Relaxed structures from a DFT study of B on N's site in YAl3N4 (Cm)

They can include metastable forms and reference structures, such as a clean host or a free molecule. Learned potentials proposed many of the starting structures, and made any amorphous part.

A periodic cell (Al27BN35Y9, charge +3, net moment 1 μB), relaxed in HSE06:
72
Lattice="0 -9.8123 0 9.1326 0 5.0285 -8.6343 -4.9061 5.0669" pbc="T T T"
Y -0.012 -6.531 0.039
Y -0.012 -3.284 0.039
N 0.175 -8.152 1.391
N 0.18 -4.907 1.392
N 0.174 -1.663 1.389
N 2.712 -9.812 1.53
Al 1.871 -4.905 2.136
Al 1.859 -8.121 2.176
Al 1.858 -1.689 2.176
Al -1.287 -11.411 2.497
Al -1.288 -8.219 2.497
Al -1.248 -4.909 2.538
N 4.773 -8.223 3.42
N 4.774 -1.593 3.423
N -1.128 -9.815 3.494
N -1.322 -6.565 3.502
N 4.67 -4.911 3.518
N -1.321 -3.253 3.501
N -4.642 -9.809 3.996
N 1.389 -8.146 4.045
N 1.245 -4.903 4.01
N 1.387 -1.659 4.043
Al 6.444 -8.234 4.378
N -4.818 -6.199 4.363
Al 6.348 -4.906 4.412
N -4.815 -3.609 4.362
Al 6.443 -1.576 4.381
Al 0.482 -9.809 4.542
Al 0.372 -6.572 4.478
Al 0.371 -3.235 4.477
Al -5.528 -11.512 4.617
Al -5.528 -8.109 4.618
Y -2.687 -9.812 5.031
Y 3.354 -8.1 5.116
Y 3.159 -4.908 5.102
Y 3.346 -1.71 5.117
Y -8.265 -4.907 5.158
Y -2.67 -6.404 5.275
Y -2.672 -3.409 5.274
B -4.885 -4.905 5.377
N -2.585 -11.455 6.394
N 3.372 -9.812 6.359
N -2.587 -8.169 6.396
N 0.11 -12.977 6.456
N 6.09 -8.225 6.473
N 0.108 -6.643 6.458
N 6.173 -4.906 6.485
N 6.092 -1.586 6.477
N -5.799 -11.438 6.605
N 0.135 -9.81 6.556
N -5.8 -8.185 6.606
N 3.543 -6.42 6.657
N 3.544 -3.394 6.655
Al 5.393 -6.569 6.994
Al 5.393 -3.243 6.994
Al -0.867 -11.392 7.136
Al -0.867 -8.229 7.137
Al 5.072 -9.812 7.159
Al -0.277 -4.904 7.303
Al 1.793 -12.915 7.432
Al 1.793 -6.711 7.432
Al -4.041 -11.439 7.538
Al 1.919 -9.814 7.543
Al -4.042 -8.19 7.54
Al -4.173 -4.907 7.518
N 1.664 -4.906 8.06
Al 3.564 -4.905 8.148
N 2.032 -11.448 8.541
N 2.031 -8.179 8.54
N -1.413 -11.442 8.992
N -1.416 -8.181 8.994
N -1.196 -4.906 8.995

A periodic cell (Al27BN35Y9, charge +2), relaxed in HSE06:
72
Lattice="0 -9.8123 0 9.1326 0 5.0285 -8.6343 -4.9061 5.0669" pbc="T T T"
N 0.065 -8.133 1.334
N 0.063 -1.679 1.332
N 0.153 -4.907 1.415
N 2.458 -9.811 1.549
Al 1.864 -4.904 2.137
Al 1.704 -1.768 2.149
Al 1.705 -8.04 2.151
Al -1.354 -8.159 2.518
Al -1.343 -4.908 2.513
Al -1.353 -1.657 2.518
N 4.752 -4.906 3.426
N -1.194 -9.814 3.454
N 4.905 -8.159 3.457
N 4.907 -1.648 3.457
N -1.293 -6.532 3.559
N -1.293 -3.286 3.559
N -4.577 -6.552 3.911
N -4.579 -3.258 3.911
N -4.601 -9.811 3.955
N 1.28 -8.151 3.984
Al -5.451 -4.906 3.962
N 1.29 -4.904 4.002
N 1.277 -1.658 3.981
Al -5.483 -11.443 4.446
Al -5.482 -8.18 4.446
Al 0.404 -9.811 4.49
Al 0.378 -6.533 4.508
Al 6.368 -4.905 4.467
Al 0.378 -3.277 4.508
Al 6.437 -8.06 4.587
Al 6.439 -1.749 4.587
Y -2.679 -9.811 5.042
Y 3.28 -8.183 4.962
Y 3.244 -4.909 5.045
Y 3.278 -1.634 4.962
Y -8.563 -11.399 5.066
Y -8.563 -8.227 5.065
Y -8.571 -4.905 5.096
Y -2.748 -6.409 5.228
Y -2.75 -3.401 5.226
N 3.386 -9.816 6.317
N -2.541 -11.49 6.365
N -2.543 -8.133 6.365
N 3.411 -6.574 6.355
B -4.898 -4.906 6.351
N 3.412 -3.244 6.354
N 0.117 -9.811 6.507
N 6.07 -8.182 6.512
N 0.151 -6.572 6.514
N 6.054 -4.907 6.491
N 0.153 -3.239 6.514
N 6.07 -1.633 6.514
N -5.811 -11.467 6.559
N -5.812 -8.155 6.559
Al -0.828 -11.431 7.137
Al 5.075 -9.813 7.112
Al -0.829 -8.191 7.137
Al 5.134 -6.574 7.089
Al -0.601 -4.905 7.119
Al 5.134 -3.239 7.089
Al 1.905 -6.609 7.436
Al 1.907 -3.206 7.437
Al -3.997 -11.445 7.518
Al 1.921 -9.814 7.457
Al -3.997 -8.178 7.518
Al -3.109 -4.903 7.906
N 1.949 -4.908 8.366
N 2.043 -11.437 8.467
N 2.044 -8.191 8.466
N -1.343 -11.405 9.015
N -1.342 -8.216 9.016
N -1.425 -4.904 8.978

A periodic cell (Al27BN35Y9, charge +1, net moment 1 μB), relaxed in HSE06:
72
Lattice="0 -9.8123 0 9.1326 0 5.0285 -8.6343 -4.9061 5.0669" pbc="T T T"
N 0.062 -8.148 1.337
N 0.062 -1.662 1.334
N 0.152 -4.906 1.415
N 2.47 -9.81 1.645
Al 1.865 -4.904 2.136
Al 1.712 -8.089 2.162
Al 1.712 -1.718 2.159
Al -1.357 -8.162 2.519
Al -1.347 -4.909 2.512
Al -1.356 -1.653 2.519
N 4.767 -4.906 3.413
N -1.214 -9.814 3.468
N 4.89 -8.139 3.496
N 4.891 -1.67 3.495
N -1.294 -6.53 3.555
N -1.293 -3.286 3.554
N -4.558 -6.613 3.849
N -4.561 -3.201 3.848
N -4.592 -9.812 3.955
N 1.245 -8.146 3.999
N 1.289 -4.904 4.001
N 1.245 -1.661 3.995
Al -5.366 -4.907 4.081
Al -5.474 -11.439 4.426
Al -5.474 -8.186 4.425
Al 0.386 -9.811 4.497
Al 0.368 -6.525 4.522
Al 6.379 -4.905 4.462
Al 0.369 -3.284 4.521
Al 6.435 -8.074 4.575
Al 6.436 -1.734 4.575
Y 3.251 -8.191 4.961
Y 3.254 -4.908 5.024
Y 3.248 -1.628 4.961
Y -8.551 -11.406 5.077
Y -2.685 -9.812 5.07
Y -8.551 -8.219 5.077
Y -8.565 -4.904 5.073
Y -2.781 -6.411 5.198
Y -2.781 -3.396 5.195
N 3.387 -9.816 6.329
N 3.406 -6.575 6.326
B -4.879 -4.903 6.26
N 3.408 -3.243 6.326
N -2.535 -11.505 6.379
N -2.536 -8.118 6.378
N 0.113 -9.811 6.513
N 6.079 -8.19 6.501
N 0.171 -6.564 6.536
N 6.056 -4.907 6.476
N 0.174 -3.247 6.534
N 6.081 -1.624 6.502
N -5.814 -11.473 6.564
N -5.814 -8.148 6.563
Al -0.818 -11.447 7.144
Al 5.085 -9.813 7.109
Al -0.82 -8.176 7.144
Al 5.128 -6.587 7.061
Al -0.663 -4.905 7.08
Al 5.13 -3.228 7.061
Al -3.997 -11.457 7.526
Al 1.916 -9.816 7.461
Al -3.997 -8.168 7.526
Al 1.938 -6.585 7.457
Al 1.94 -3.233 7.457
Al -3.225 -4.904 7.875
N 2.031 -4.909 8.413
N 2.043 -11.438 8.466
N 2.043 -8.193 8.465
N -1.446 -4.904 8.949
N -1.329 -11.41 9.021
N -1.329 -8.211 9.021

A periodic cell (Al27BN35Y9), relaxed in HSE06:
72
Lattice="0 -9.8123 0 9.1326 0 5.0285 -8.6343 -4.9061 5.0669" pbc="T T T"
N 0.149 -8.19 1.356
N 0.162 -4.906 1.397
N 0.148 -1.623 1.354
Al 1.866 -4.905 2.148
N 2.733 -9.813 2.345
Al 1.74 -8.095 2.262
Al 1.738 -1.714 2.261
Al -1.322 -8.182 2.497
Al -1.347 -4.91 2.498
Al -1.322 -1.639 2.498
N 4.776 -4.907 3.428
N -1.191 -9.816 3.472
N 4.92 -8.151 3.453
N -1.286 -6.535 3.52
N -1.287 -3.287 3.522
N 4.922 -1.662 3.453
N -4.529 -6.589 3.845
N -4.534 -3.222 3.842
N -4.615 -9.81 3.939
Al -5.45 -4.907 4.047
N 1.288 -4.904 4.014
N 1.213 -11.508 4.074
N 1.215 -8.113 4.076
Al -5.467 -11.47 4.404
Al -5.467 -8.151 4.404
Al 0.39 -9.811 4.534
Al 6.477 -8.165 4.505
Al 0.346 -6.508 4.547
Al 6.393 -4.904 4.465
Al 0.344 -3.301 4.548
Al 6.478 -1.644 4.505
Y 3.269 -8.209 4.924
Y 3.268 -1.603 4.921
Y -2.699 -9.811 5.039
Y -8.399 -4.906 5.028
Y 3.262 -4.906 5.042
Y -8.543 -11.437 5.087
Y -8.542 -8.189 5.087
Y -2.738 -6.392 5.201
Y -2.745 -3.417 5.202
B -5.335 -4.906 6.121
N 3.392 -9.815 6.324
N 3.427 -6.609 6.302
N 3.427 -3.203 6.299
N -2.539 -11.483 6.361
N -2.538 -8.14 6.361
N 0.118 -9.81 6.533
N 6.108 -8.203 6.479
N 0.115 -6.57 6.528
N 6.064 -4.907 6.461
N 0.118 -3.237 6.529
N 6.109 -1.612 6.481
N -5.8 -11.478 6.605
N -5.801 -8.145 6.606
Al -0.828 -11.436 7.144
Al 5.101 -9.813 7.085
Al -0.827 -8.184 7.144
Al 5.149 -6.598 7.052
Al -0.752 -4.903 7.137
Al 5.149 -3.216 7.051
Al 1.905 -6.596 7.384
Al 1.907 -3.22 7.383
Al -3.981 -11.448 7.527
Al 1.923 -9.815 7.463
Al -3.981 -8.179 7.526
Al -3.799 -4.907 7.673
N 2.007 -4.907 8.217
N 2.039 -11.453 8.46
N 2.04 -8.177 8.458
N -1.323 -11.422 9.019
N -1.322 -8.198 9.02
N -1.27 -4.903 9.025

A periodic cell (Al27BN35Y9, charge -1, net moment 1 μB), relaxed in HSE06:
72
Lattice="0 -9.8123 0 9.1326 0 5.0285 -8.6343 -4.9061 5.0669" pbc="T T T"
N 0.154 -8.187 1.373
N 0.155 -4.908 1.397
N 0.152 -1.627 1.373
N 2.832 -6.549 1.572
N 2.831 -3.265 1.572
Al 1.857 -4.907 2.167
Al 1.774 -8.129 2.259
Al 1.773 -1.683 2.257
N 2.724 -9.812 2.468
Al -1.32 -8.173 2.504
Al -1.356 -4.906 2.499
Al -1.321 -1.637 2.506
N 4.794 -4.904 3.435
N -1.211 -9.811 3.477
N 4.934 -8.151 3.455
N -1.31 -6.523 3.53
N -1.309 -3.291 3.531
N 4.934 -1.655 3.456
N -4.517 -6.598 3.795
N -4.522 -3.217 3.795
N -4.612 -9.812 3.926
N 1.266 -4.909 4.03
N 1.177 -11.518 4.084
N 1.178 -8.11 4.087
Al -5.437 -4.909 4.1
Al -5.457 -11.483 4.392
Al -5.456 -8.14 4.391
Al 0.375 -9.814 4.532
Al 6.493 -8.181 4.495
Al 6.411 -4.906 4.461
Al 6.494 -1.631 4.495
Al 0.324 -6.513 4.554
Al 0.324 -3.305 4.554
Y 3.245 -8.225 4.882
Y 3.243 -1.591 4.881
Y -2.714 -9.81 5.039
Y 3.253 -4.908 5.026
Y -8.531 -11.445 5.097
Y -8.529 -8.183 5.097
Y -8.334 -4.907 5.051
Y -2.792 -6.386 5.227
Y -2.797 -3.422 5.224
B -5.388 -4.91 6.135
N 3.391 -9.815 6.303
N 3.426 -6.621 6.26
N 3.425 -3.194 6.259
N -2.533 -11.477 6.359
N -2.533 -8.144 6.362
N 6.065 -4.907 6.439
N 0.119 -9.812 6.545
N 6.116 -8.204 6.465
N 0.126 -6.572 6.538
N 0.13 -3.24 6.538
N 6.116 -1.61 6.468
Al 5.147 -6.6 7.021
Al 5.146 -3.213 7.021
Al -0.821 -11.446 7.144
Al 5.103 -9.812 7.067
Al -0.822 -8.177 7.146
Al -0.749 -4.905 7.141
Al 1.926 -6.586 7.374
Al 1.926 -3.221 7.376
Al -3.978 -11.446 7.528
Al 1.932 -9.811 7.459
Al -3.979 -8.174 7.529
Al -3.882 -4.902 7.649
N 2.043 -4.904 8.208
N 2.045 -11.45 8.459
N 2.046 -8.169 8.456
N -1.304 -11.427 9.021
N -1.302 -8.196 9.024
N -1.226 -4.905 9.033

A periodic cell (Al27BN35Y9, charge -2), relaxed in HSE06:
72
Lattice="0 -9.8123 0 9.1326 0 5.0285 -8.6343 -4.9061 5.0669" pbc="T T T"
N 0.14 -8.194 1.388
N 0.143 -4.939 1.401
N 0.138 -1.657 1.397
N 2.844 -6.554 1.585
N 2.84 -3.36 1.596
Al 1.779 -8.127 2.246
Al 1.85 -4.94 2.176
Al 1.856 -1.671 2.159
Al -1.325 -8.171 2.516
Al -1.367 -4.92 2.507
Al -1.326 -1.648 2.512
N 2.741 -9.704 2.607
N 4.978 -8.162 3.426
N 4.815 -4.914 3.446
N -1.221 -9.821 3.478
N -1.335 -6.522 3.546
N -1.311 -3.306 3.535
N 4.94 -1.668 3.463
N -4.532 -6.57 3.775
N -4.507 -3.188 3.787
N -4.626 -9.787 3.917
N 1.255 -4.918 4.037
N 1.184 -1.715 4.044
N 1.127 -8.09 4.092
Al -5.445 -4.865 4.162
Al -5.456 -11.47 4.385
Al -5.47 -8.1 4.418
Al 0.384 -9.816 4.503
Al 6.513 -8.194 4.491
Al 6.422 -4.906 4.469
Al 0.33 -3.303 4.538
Al 6.505 -1.623 4.499
Al 0.298 -6.506 4.574
Y 3.231 -8.233 4.804
Y 3.231 -1.582 4.864
Y -2.723 -9.795 5.033
Y 3.255 -4.903 5.014
Y -8.515 -11.471 5.09
Y -8.518 -8.194 5.109
Y -8.26 -4.934 5.085
Y -2.836 -6.385 5.23
Y -2.794 -3.401 5.213
N 3.42 -6.634 6.225
B -5.52 -5.056 6.179
N 3.388 -9.791 6.279
N 3.426 -3.187 6.252
N -2.525 -11.459 6.354
N -2.531 -8.142 6.369
N 6.064 -4.901 6.436
N 0.125 -9.809 6.538
N 6.118 -8.198 6.465
N 0.131 -3.233 6.535
N 6.112 -1.599 6.468
N 0.128 -6.562 6.556
Al 5.132 -6.596 7.008
Al 5.144 -3.204 7.013
Al -0.812 -11.434 7.139
Al 5.094 -9.796 7.057
Al -0.815 -8.173 7.146
Al -0.745 -4.903 7.157
Al 1.939 -9.793 7.446
Al 1.944 -6.579 7.373
Al 1.932 -3.218 7.372
Al -3.961 -11.446 7.535
Al -3.982 -8.186 7.534
Al -3.936 -4.923 7.626
N 2.06 -4.893 8.199
N 2.055 -11.435 8.443
N 2.045 -8.162 8.455
N -1.291 -11.426 9.02
N -1.293 -8.196 9.027
N -1.191 -4.91 9.048

A periodic cell (Al27BN35Y9, charge -2, net moment 2 μB), relaxed in HSE06:
72
Lattice="0 -9.8123 0 9.1326 0 5.0285 -8.6343 -4.9061 5.0669" pbc="T T T"
N 0.159 -8.203 1.361
N 0.155 -4.908 1.402
N 0.155 -1.609 1.363
N 2.833 -6.551 1.571
N 2.834 -3.267 1.574
Al 1.859 -4.908 2.17
Al 1.777 -1.666 2.25
Al 1.773 -8.142 2.257
N 2.741 -9.804 2.488
Al -1.321 -8.187 2.488
Al -1.362 -4.906 2.518
Al -1.322 -1.622 2.49
N 4.79 -4.906 3.442
N -1.213 -9.81 3.475
N 4.929 -8.142 3.47
N -1.317 -6.561 3.484
N -1.315 -3.251 3.483
N 4.926 -1.668 3.476
N -4.517 -6.6 3.788
N -4.519 -3.212 3.79
N -4.614 -9.811 3.932
N 1.263 -4.908 4.027
N 1.166 -11.525 4.079
N 1.162 -8.1 4.085
Al -5.429 -4.907 4.113
Al -5.45 -11.489 4.397
Al -5.45 -8.132 4.398
Al 0.372 -9.813 4.528
Al 6.491 -8.186 4.499
Al 6.409 -4.907 4.469
Al 6.491 -1.629 4.501
Al 0.288 -6.496 4.558
Al 0.291 -3.318 4.554
Y 3.235 -8.232 4.868
Y 3.233 -1.583 4.873
Y -8.32 -4.908 5.021
Y 3.245 -4.907 5.03
Y -8.525 -11.446 5.106
Y -2.708 -9.809 5.052
Y -8.523 -8.18 5.109
Y -2.779 -6.368 5.219
Y -2.777 -3.442 5.214
B -5.386 -4.923 6.14
N 3.387 -9.812 6.308
N 3.424 -6.631 6.252
N 3.422 -3.184 6.254
N -2.52 -11.468 6.373
N -2.519 -8.155 6.38
N 6.055 -4.907 6.438
N 6.11 -8.212 6.462
N 6.109 -1.601 6.465
N 0.129 -13.043 6.551
N 0.129 -9.812 6.55
N 0.128 -6.582 6.553
Al 5.144 -6.605 7.02
Al 5.144 -3.208 7.021
Al 5.098 -9.811 7.069
Al -0.814 -4.907 7.103
Al -0.821 -11.446 7.153
Al -0.82 -8.178 7.156
Al 1.925 -6.586 7.371
Al 1.923 -3.222 7.373
Al -3.966 -11.45 7.532
Al 1.933 -9.81 7.466
Al -3.968 -8.171 7.535
Al -3.812 -4.905 7.631
N 2.066 -4.903 8.188
N 2.048 -11.449 8.465
N 2.048 -8.169 8.464
N -1.299 -11.427 9.036
N -1.297 -8.199 9.041
N -1.228 -4.908 9.045

A periodic cell (Al27BN35Y9, charge +6), relaxed in DD-RSH-CAM:
72
Lattice="0 -9.8123 0 9.1326 0 5.0285 -8.6343 -4.9061 5.0669" pbc="T T T"
Y -0.024 -6.523 0.033
Y -0.025 -3.291 0.032
N 0.193 -8.147 1.392
N 0.163 -4.907 1.4
N 0.19 -1.67 1.393
N 2.79 -9.814 1.559
Al 1.844 -4.905 2.142
Al 1.841 -8.051 2.192
Al 1.838 -1.761 2.193
Al -1.269 -11.406 2.498
Al -1.268 -8.224 2.494
Al -1.245 -4.908 2.551
Al 4.206 -9.815 2.759
N 4.774 -8.221 3.384
N 4.77 -1.594 3.394
N -1.108 -9.814 3.481
N -1.346 -6.583 3.538
N 4.672 -4.907 3.499
N -1.347 -3.237 3.542
N -4.626 -9.809 3.992
N 1.231 -4.905 4.017
N 1.42 -8.136 4.058
N 1.416 -1.674 4.058
Al 6.458 -8.23 4.341
Al 6.362 -4.906 4.348
Al 6.456 -1.583 4.346
Al 0.504 -9.811 4.534
Al 0.386 -6.573 4.479
N -4.848 -6.152 4.491
N -4.848 -3.658 4.494
Al 0.383 -3.238 4.481
Al -5.55 -11.477 4.644
Al -5.551 -8.14 4.643
Y -2.666 -9.809 5
Y 3.156 -4.908 5.079
Y 3.367 -8.079 5.167
Y -8.364 -4.91 5.167
Y 3.357 -1.737 5.168
Y -2.651 -13.18 5.293
Y -2.644 -6.43 5.292
B -5.178 -4.904 5.281
N 3.386 -9.814 6.345
N -2.593 -11.464 6.365
N 6.11 -8.235 6.42
N -2.594 -8.149 6.367
N 6.113 -1.579 6.426
N 0.137 -9.809 6.539
N 0.079 -6.6 6.454
N 6.218 -4.908 6.45
N 0.081 -3.208 6.456
N -5.811 -11.414 6.613
N -5.811 -8.209 6.613
N 3.582 -6.391 6.696
N 3.585 -3.427 6.697
Al 5.453 -6.566 6.858
Al 5.453 -3.249 6.856
Al -0.851 -11.387 7.126
Al 5.087 -9.814 7.146
Al -0.852 -8.232 7.127
Al -0.116 -4.905 7.364
Al 1.825 -12.916 7.468
Al -4.069 -11.411 7.509
Al 1.927 -9.812 7.537
Al -4.069 -8.211 7.511
Al 1.824 -6.71 7.463
N 1.694 -4.907 8.1
Al 3.623 -4.908 8.089
N 2.039 -11.442 8.538
N 2.036 -8.183 8.537
N -1.221 -4.907 8.904
N -1.417 -11.448 8.955
N -1.418 -8.175 8.956

A periodic cell (Al27BN35Y9, charge +5, net moment 1 μB), relaxed in DD-RSH-CAM:
72
Lattice="0 -9.8123 0 9.1326 0 5.0285 -8.6343 -4.9061 5.0669" pbc="T T T"
Y -0.019 -6.533 0.04
Y -0.019 -3.281 0.039
N 0.204 -8.16 1.395
N 0.18 -4.908 1.389
N 0.202 -1.656 1.394
N 2.813 -9.813 1.585
Al 1.856 -4.906 2.146
Al 1.861 -8.084 2.197
Al 1.859 -1.727 2.196
Al -1.26 -11.406 2.502
Al -1.26 -8.222 2.5
Al -1.228 -4.908 2.542
Al 4.418 -9.812 2.637
N 4.767 -8.205 3.439
N 4.766 -1.607 3.443
N -1.124 -9.813 3.493
N -1.323 -6.568 3.517
N 4.681 -4.906 3.505
N -1.321 -3.25 3.518
N -4.63 -9.809 4.007
N 1.239 -4.905 4.016
N 1.396 -8.141 4.056
N 1.393 -1.667 4.054
Al 6.371 -4.906 4.346
Al 6.451 -8.229 4.358
Al 6.45 -1.582 4.36
Al 0.488 -9.811 4.539
Al 0.38 -6.572 4.481
N -4.893 -6.153 4.474
N -4.897 -3.656 4.476
Al 0.379 -3.239 4.481
Al -5.562 -8.138 4.649
Al -5.562 -11.481 4.651
Y -2.673 -9.811 5.033
Y 3.161 -4.909 5.075
Y 3.341 -8.108 5.151
Y -2.704 -6.444 5.23
Y -8.352 -4.909 5.153
Y -2.716 -3.355 5.22
Y 3.333 -1.708 5.151
B -5.179 -4.905 5.298
N -2.59 -11.474 6.381
N 3.383 -9.815 6.371
N 6.119 -8.234 6.443
N -2.59 -8.146 6.383
N 6.218 -4.908 6.444
N 6.122 -1.579 6.447
N 0.127 -9.81 6.546
N 0.098 -6.607 6.457
N 0.103 -3.2 6.457
N -5.804 -11.423 6.624
N -5.804 -8.201 6.624
N 3.576 -6.399 6.678
N 3.578 -3.419 6.677
Al 5.44 -6.566 6.834
Al 5.441 -3.248 6.829
Al -0.86 -11.404 7.126
Al -0.86 -8.218 7.127
Al 5.085 -9.814 7.16
Al -0.16 -4.904 7.35
Al 1.817 -12.916 7.456
Al -4.048 -11.427 7.531
Al 1.915 -9.813 7.543
Al -4.049 -8.197 7.531
Al 1.814 -6.709 7.454
N 1.683 -4.907 8.081
Al 3.601 -4.907 8.091
N 2.033 -11.445 8.541
N 2.031 -8.181 8.539
N -1.215 -4.906 8.937
N -1.408 -11.45 8.968
N -1.41 -8.173 8.97

A periodic cell (Al27BN35Y9, charge +4), relaxed in DD-RSH-CAM:
72
Lattice="0 -9.8123 0 9.1326 0 5.0285 -8.6343 -4.9061 5.0669" pbc="T T T"
Y -0.019 -6.539 0.042
Y -0.019 -3.277 0.042
N 0.2 -8.162 1.397
N 0.192 -4.909 1.381
N 0.199 -1.655 1.395
N 2.775 -9.814 1.591
N 2.833 -6.525 1.56
N 2.832 -3.287 1.56
Al 1.865 -4.906 2.147
Al 1.868 -8.111 2.199
Al 1.866 -1.702 2.198
Al -1.261 -11.408 2.504
Al -1.262 -8.22 2.503
Al -1.218 -4.908 2.536
N -1.135 -9.813 3.5
N 4.768 -8.204 3.463
N -1.305 -6.558 3.502
N 4.683 -4.907 3.51
N -1.302 -3.26 3.502
N 4.769 -1.605 3.463
N -4.637 -9.809 4.016
N 1.246 -4.906 4.017
N 1.382 -8.145 4.057
N 1.378 -1.662 4.054
Al 6.371 -4.906 4.35
Al 6.447 -8.23 4.367
Al 6.447 -1.581 4.368
Al 0.475 -9.81 4.542
Al 0.375 -6.571 4.484
N -4.906 -6.165 4.457
N -4.911 -3.646 4.456
Al 0.375 -3.242 4.482
Al -5.569 -11.487 4.65
Al -5.567 -8.132 4.649
Y -2.68 -9.808 5.05
Y 3.335 -8.12 5.131
Y 3.165 -4.907 5.079
Y 3.327 -1.698 5.128
Y -2.758 -13.15 5.174
Y -2.74 -6.465 5.189
Y -8.31 -4.908 5.156
B -5.121 -4.907 5.348
N -2.589 -11.473 6.392
N 3.38 -9.816 6.381
N -2.589 -8.149 6.396
N 6.212 -4.908 6.444
N 0.114 -13.006 6.459
N 0.124 -9.811 6.55
N 6.117 -8.233 6.462
N 0.107 -6.611 6.462
N 6.119 -1.581 6.468
N 3.568 -6.406 6.666
N 3.568 -3.41 6.665
Al 5.425 -6.566 6.837
Al 5.424 -3.249 6.831
Al -0.867 -11.412 7.125
Al -0.866 -8.211 7.127
Al 5.079 -9.813 7.169
Al -0.198 -4.901 7.345
Al 1.811 -12.917 7.445
Al 1.81 -6.707 7.444
Al -4.036 -11.443 7.547
Al 1.912 -9.813 7.544
Al -4.038 -8.182 7.548
Al -4.055 -4.903 7.572
N 1.676 -4.906 8.069
Al 3.584 -4.908 8.116
N 2.027 -11.447 8.542
N 2.025 -8.179 8.54
N -1.404 -11.449 8.976
N -1.406 -8.174 8.977
N -1.202 -4.906 8.97

A periodic cell (Al27BN35Y9, charge +3, net moment 1 μB), relaxed in DD-RSH-CAM:
72
Lattice="0 -9.8123 0 9.1326 0 5.0285 -8.6343 -4.9061 5.0669" pbc="T T T"
Y -0.019 -6.532 0.037
Y -0.02 -3.284 0.037
N 0.173 -8.152 1.388
N 0.183 -4.908 1.385
N 0.171 -1.664 1.388
N 2.708 -9.814 1.547
Al 1.865 -4.906 2.141
Al 1.849 -8.12 2.18
Al 1.848 -1.692 2.179
Al -1.282 -11.411 2.504
Al 4.457 -9.81 2.459
Al -1.281 -8.21 2.503
Al -1.236 -4.905 2.537
N 4.767 -8.216 3.427
N 4.767 -1.592 3.43
N -1.133 -9.81 3.496
N -1.31 -6.556 3.505
N 4.679 -4.907 3.507
N -1.308 -3.254 3.505
N -4.637 -9.811 4.002
N 1.388 -8.148 4.047
N 1.256 -4.906 4.018
N 1.385 -1.661 4.046
Al 6.44 -8.236 4.365
N -4.84 -6.2 4.377
Al 6.358 -4.908 4.388
N -4.837 -3.612 4.376
Al 6.439 -1.578 4.368
Al 0.48 -9.811 4.534
Al 0.376 -6.572 4.481
Al 0.376 -3.24 4.481
Al -5.538 -11.508 4.622
Al -5.539 -8.116 4.622
Y -2.689 -9.812 5.034
Y 3.347 -8.113 5.121
Y 3.171 -4.906 5.097
Y 3.338 -1.704 5.121
Y -8.278 -4.909 5.157
Y -2.683 -6.4 5.269
Y -2.685 -3.409 5.264
B -4.914 -4.907 5.383
N -2.58 -11.463 6.388
N 3.375 -9.814 6.367
N -2.582 -8.161 6.39
N 0.134 -12.98 6.463
N 6.091 -8.222 6.478
N 0.132 -6.644 6.464
N 6.182 -4.907 6.474
N 6.093 -1.59 6.483
N -5.804 -11.439 6.611
N 0.13 -9.812 6.553
N -5.804 -8.187 6.612
N 3.547 -6.416 6.654
N 3.547 -3.4 6.655
Al 5.393 -6.564 6.966
Al 5.393 -3.249 6.967
Al -0.864 -11.403 7.128
Al -0.865 -8.222 7.13
Al 5.073 -9.812 7.165
Al -0.261 -4.907 7.297
Al 1.807 -12.916 7.442
Al 1.807 -6.705 7.442
Al -4.034 -11.44 7.53
Al 1.921 -9.81 7.545
Al -4.035 -8.182 7.533
N 1.665 -4.904 8.071
Al 3.561 -4.907 8.159
N 2.03 -11.443 8.544
N 2.029 -8.178 8.544
N -1.409 -11.448 8.984
N -1.412 -8.178 8.986
N -1.2 -4.908 8.98

A periodic cell (Al27BN35Y9, charge +2), relaxed in DD-RSH-CAM:
72
Lattice="0 -9.8123 0 9.1326 0 5.0285 -8.6343 -4.9061 5.0669" pbc="T T T"
N 0.063 -8.133 1.335
N 0.06 -1.678 1.332
N 0.15 -4.907 1.412
N 2.441 -9.812 1.563
Al 1.858 -4.905 2.136
Al 1.699 -8.04 2.156
Al 1.696 -1.769 2.154
Al -1.352 -8.158 2.518
Al -1.338 -4.907 2.516
Al -1.352 -1.656 2.519
N 4.758 -4.905 3.424
N -1.195 -9.813 3.456
N 4.913 -8.161 3.463
N 4.911 -1.648 3.462
N -1.29 -6.531 3.562
N -1.29 -3.284 3.562
N -4.577 -6.553 3.904
N -4.58 -3.258 3.903
N -4.599 -9.812 3.952
N 1.276 -8.15 3.988
Al -5.446 -4.907 3.95
N 1.291 -4.905 4.002
N 1.273 -1.659 3.985
Al -5.485 -11.444 4.435
Al -5.483 -8.18 4.434
Al 0.401 -9.811 4.487
Al 0.378 -6.532 4.508
Al 6.368 -4.905 4.464
Al 0.378 -3.279 4.507
Al 6.438 -8.057 4.589
Al 6.437 -1.753 4.587
Y -2.68 -9.811 5.044
Y 3.281 -8.184 4.961
Y 3.249 -4.908 5.042
Y 3.277 -1.635 4.961
Y -8.562 -11.401 5.067
Y -8.562 -8.226 5.066
Y -8.569 -4.904 5.096
Y -2.75 -6.397 5.222
Y -2.752 -3.411 5.219
N 3.386 -9.816 6.316
N -2.541 -11.497 6.362
N -2.542 -8.126 6.362
N 3.41 -6.574 6.351
B -4.921 -4.907 6.362
N 3.412 -3.244 6.35
N 0.113 -9.811 6.509
N 6.071 -8.18 6.514
N 0.153 -6.571 6.518
N 6.056 -4.907 6.493
N 0.157 -3.239 6.517
N 6.07 -1.635 6.516
N -5.812 -11.468 6.567
N -5.814 -8.154 6.567
Al -0.83 -11.433 7.137
Al 5.075 -9.813 7.109
Al -0.831 -8.189 7.137
Al 5.132 -6.574 7.083
Al -0.597 -4.904 7.12
Al 5.132 -3.239 7.083
Al 1.91 -6.608 7.435
Al 1.911 -3.207 7.436
Al -3.988 -11.448 7.522
Al 1.924 -9.814 7.457
Al -3.989 -8.176 7.521
Al -3.103 -4.904 7.911
N 1.955 -4.907 8.366
N 2.044 -11.437 8.465
N 2.044 -8.191 8.463
N -1.341 -11.404 9.017
N -1.342 -8.216 9.016
N -1.428 -4.904 8.978
